Relaxed structures from a DFT study of a free-standing (-111) film of 5 cation layers cut from monoclinic (P21/c) HfO2; with 5 H2O taken up on each face per 44 Å² cell

They can include metastable forms, forms that only their symmetry keeps from distorting, and reference structures, such as a clean host or a free molecule. Many lattices were held, and may come from another functional. Learned potentials proposed many of the starting structures, and made any amorphous part.

A film (20 H, 20 Hf and 50 O atoms), relaxed in r2SCAN+rVV10:
90
Lattice="6.6928 0 0 3.2212 6.5086 0 0 0 35" pbc="T T F"
H 5.413 2.498 7.003
O 5.785 2.637 7.879
H 7.644 2.723 8.008
O 1.883 2.762 8.295
H 5.488 1.856 8.412
H 3.196 3.998 8.633
H 2.047 1.914 8.793
H 4.732 3.878 8.84
O 3.955 4.425 9.084
H 4.996 6.376 9.295
H 3.829 0.599 9.47
O 4.856 0.715 9.482
H 8.419 6.315 9.608
O 2.343 0.532 9.703
H 8.232 3.775 9.721
O 8.335 4.44 10.43
O 5.57 3.457 10.965
O 0.155 0.025 11.193
O 3.36 2.335 11.406
Hf 3.626 4.387 11.383
Hf 5.358 1.468 11.647
Hf 2.059 0.794 11.821
O 7.23 6.419 11.974
Hf 7.022 4.393 12.111
O 7.328 2.234 12.397
O 5.093 5.288 12.63
O 2.326 4.438 12.952
O 5.135 1.872 13.622
O 2.343 1.077 13.999
O 6.835 4.167 14.231
Hf 7.077 1.979 14.525
O 3.398 6.46 14.643
Hf 5.338 5.583 14.792
Hf 8.811 4.901 14.943
O 4.054 4.02 15.108
Hf 3.847 1.99 15.213
O 7.31 6.319 15.517
O 1.88 2.899 15.733
O 5.785 2.085 16.105
O 5.136 6.02 16.772
O 9.047 5.195 17.137
O 3.615 1.777 17.354
Hf 7.079 6.102 17.657
O 6.873 4.073 17.767
Hf 2.12 3.191 17.919
Hf 5.584 2.518 18.092
O 0.83 1.636 18.245
Hf 3.845 6.116 18.356
O 4.09 3.932 18.657
O 5.349 0.514 18.875
O 5.788 6.2 19.241
O 1.92 3.623 19.905
O 5.824 2.809 20.278
O 3.614 5.896 20.496
Hf 3.858 3.718 20.799
O 3.65 1.689 20.909
Hf 5.583 0.807 21.07
Hf 2.367 0.123 21.222
O 7.526 5.756 21.365
Hf 7.319 3.729 21.486
O 0.869 1.54 21.776
O 5.362 4.632 22.012
O 2.568 3.836 22.388
O 5.381 1.254 23.064
O 2.611 0.429 23.393
O 7.073 3.468 23.614
Hf 0.676 1.311 23.89
O 3.701 5.795 24.038
Hf 5.65 4.909 24.2
Hf 2.355 4.253 24.36
Hf 4.084 1.31 24.649
O 4.337 3.361 24.59
O 7.565 5.679 24.796
O 2.118 2.246 25.081
O 6.075 1.295 25.57
H 6.12 1.951 26.292
O 5.393 5.146 26.295
O 2.842 4.936 26.538
H 9.175 5.84 26.476
H 3.85 5.069 26.567
H 1.674 2.506 26.658
H 6.01 5.752 26.724
O 3.826 1.147 26.94
H 3.026 1.582 27.323
H 5.555 3.739 27.267
H 4.568 1.632 27.38
O 1.69 2.635 27.648
H 2.109 3.51 27.711
O 5.669 2.888 27.763
H 6.619 2.84 27.997

A film (20 H, 20 Hf and 50 O atoms), relaxed in r2SCAN+rVV10:
90
Lattice="6.6928 0 0 3.2212 6.5086 0 0 0 34" pbc="T T F"
H 7.772 2.879 7.009
O 2.029 2.831 7.241
H 5.591 2.208 7.293
O 6.01 3.084 7.356
H 3.131 4.086 7.623
H 2.144 1.979 7.737
H 4.674 4.135 7.68
O 3.874 4.57 8.063
H 6.025 3.212 8.347
H 4.912 6.475 8.279
H 3.851 0.649 8.437
O 4.859 0.781 8.466
H 8.439 6.386 8.528
O 2.308 0.573 8.708
H 8.273 3.766 8.711
O 8.318 4.422 9.433
O 5.583 3.47 9.923
O 0.136 0.037 10.207
O 3.364 2.356 10.415
Hf 3.616 4.406 10.354
Hf 5.346 1.463 10.643
Hf 2.051 0.807 10.804
O 7.221 6.429 10.965
Hf 7.024 4.405 11.113
O 7.32 2.247 11.39
O 5.089 5.286 11.611
O 2.319 4.463 11.939
O 5.131 1.878 12.616
O 2.337 1.082 12.992
O 6.831 4.175 13.227
Hf 7.073 1.985 13.518
O 3.394 6.467 13.64
Hf 5.332 5.591 13.783
Hf 8.809 4.907 13.935
O 4.049 4.025 14.093
Hf 3.842 1.996 14.205
O 7.307 6.326 14.509
O 1.876 2.905 14.726
O 5.78 2.093 15.098
O 5.133 6.019 15.764
O 9.043 5.198 16.13
O 3.61 1.781 16.346
Hf 7.076 6.105 16.649
O 6.87 4.077 16.763
Hf 2.116 3.194 16.912
Hf 5.58 2.521 17.085
O 0.826 1.639 17.235
Hf 3.841 6.118 17.348
O 4.086 3.934 17.651
O 5.345 0.517 17.867
O 5.784 6.206 18.233
O 1.916 3.622 18.9
O 5.82 2.81 19.272
O 3.61 5.897 19.488
Hf 3.853 3.719 19.792
O 3.647 1.69 19.905
Hf 5.579 0.807 20.063
Hf 2.363 0.124 20.215
O 7.522 5.756 20.357
Hf 7.315 3.73 20.48
O 0.865 1.539 20.77
O 5.358 4.633 21.006
O 2.564 3.837 21.381
O 5.377 1.25 22.058
O 2.606 0.428 22.387
O 7.069 3.467 22.607
Hf 0.672 1.309 22.884
O 3.697 5.794 23.035
Hf 5.645 4.907 23.194
Hf 2.35 4.251 23.355
Hf 4.08 1.308 23.643
O 4.332 3.358 23.582
O 7.56 5.677 23.791
O 2.113 2.245 24.075
O 6.071 1.293 24.565
H 6.116 1.949 25.287
O 5.389 5.14 25.29
O 2.838 4.933 25.532
H 9.172 5.837 25.471
H 3.846 5.064 25.561
H 1.67 2.502 25.651
H 6.007 5.746 25.719
O 3.822 1.144 25.934
H 3.021 1.578 26.318
H 5.551 3.734 26.264
H 4.564 1.628 26.375
O 1.685 2.63 26.642
H 2.104 3.506 26.706
O 5.666 2.883 26.76
H 6.615 2.834 26.991

A film (20 H, 20 Hf and 50 O atoms), relaxed in r2SCAN+rVV10:
90
Lattice="6.6928 0 0 3.2212 6.5086 0 0 0 36.1" pbc="T T F"
H 5.693 2.809 6.981
O 5.802 2.779 7.934
H 6.796 2.784 8.105
O 1.65 2.839 8.519
H 3.211 3.999 8.751
H 5.121 1.458 8.873
H 1.905 1.968 8.931
H 4.748 3.906 8.944
O 3.96 4.428 9.212
H 8.213 3.425 9.319
H 4.91 6.43 9.405
H 3.812 0.741 9.525
O 4.819 0.852 9.583
O 2.281 0.571 9.803
H 8.264 5.359 10.138
O 8.33 4.467 10.523
O 5.563 3.466 11.083
O 0.143 0.017 11.333
O 3.328 2.362 11.544
Hf 3.634 4.391 11.513
Hf 5.349 1.466 11.725
Hf 2.048 0.799 11.917
O 7.213 6.419 12.014
Hf 7.005 4.392 12.24
O 7.32 2.244 12.495
O 5.096 5.289 12.752
O 2.31 4.44 13.072
O 5.126 1.853 13.718
O 2.335 1.071 14.105
O 6.823 4.164 14.347
Hf 7.067 1.971 14.626
O 3.391 6.455 14.764
Hf 5.328 5.584 14.911
Hf 8.804 4.894 15.06
O 4.048 4.014 15.216
Hf 3.842 1.985 15.313
O 7.302 6.315 15.627
O 1.871 2.891 15.841
O 5.778 2.082 16.209
O 5.129 6.016 16.888
O 9.04 5.19 17.25
O 3.609 1.773 17.46
Hf 7.074 6.099 17.768
O 6.867 4.069 17.872
Hf 2.114 3.184 18.026
Hf 5.577 2.515 18.197
O 0.823 1.632 18.355
Hf 3.837 6.112 18.468
O 4.083 3.928 18.766
O 5.342 0.512 18.984
O 5.782 6.194 19.351
O 1.913 3.623 20.013
O 5.818 2.809 20.385
O 3.608 5.896 20.605
Hf 3.851 3.716 20.907
O 3.643 1.688 21.011
Hf 5.579 0.808 21.178
Hf 2.359 0.124 21.329
O 7.521 5.757 21.478
Hf 7.314 3.729 21.593
O 0.863 1.541 21.887
O 5.355 4.631 22.12
O 2.563 3.835 22.497
O 5.373 1.274 23.167
O 2.606 0.423 23.489
O 7.064 3.476 23.722
Hf 0.677 1.317 24.008
O 3.69 5.799 24.142
Hf 5.641 4.917 24.297
Hf 2.342 4.242 24.471
Hf 4.073 1.324 24.736
O 4.34 3.376 24.714
O 7.544 5.686 24.925
O 2.129 2.253 25.155
O 6.057 1.269 25.687
H 6.161 1.936 26.396
O 5.355 5.185 26.415
H 9.194 5.908 26.507
O 2.843 4.999 26.635
H 3.87 5.116 26.648
H 5.922 5.85 26.823
O 3.746 1.291 27.036
H 2.971 1.839 27.281
H 5.66 3.802 27.317
H 4.507 1.717 27.485
H 2.216 3.864 27.709
O 5.828 2.952 27.811
H 6.758 2.995 28.103
O 1.92 3.082 28.243
H 2.29 3.224 29.119
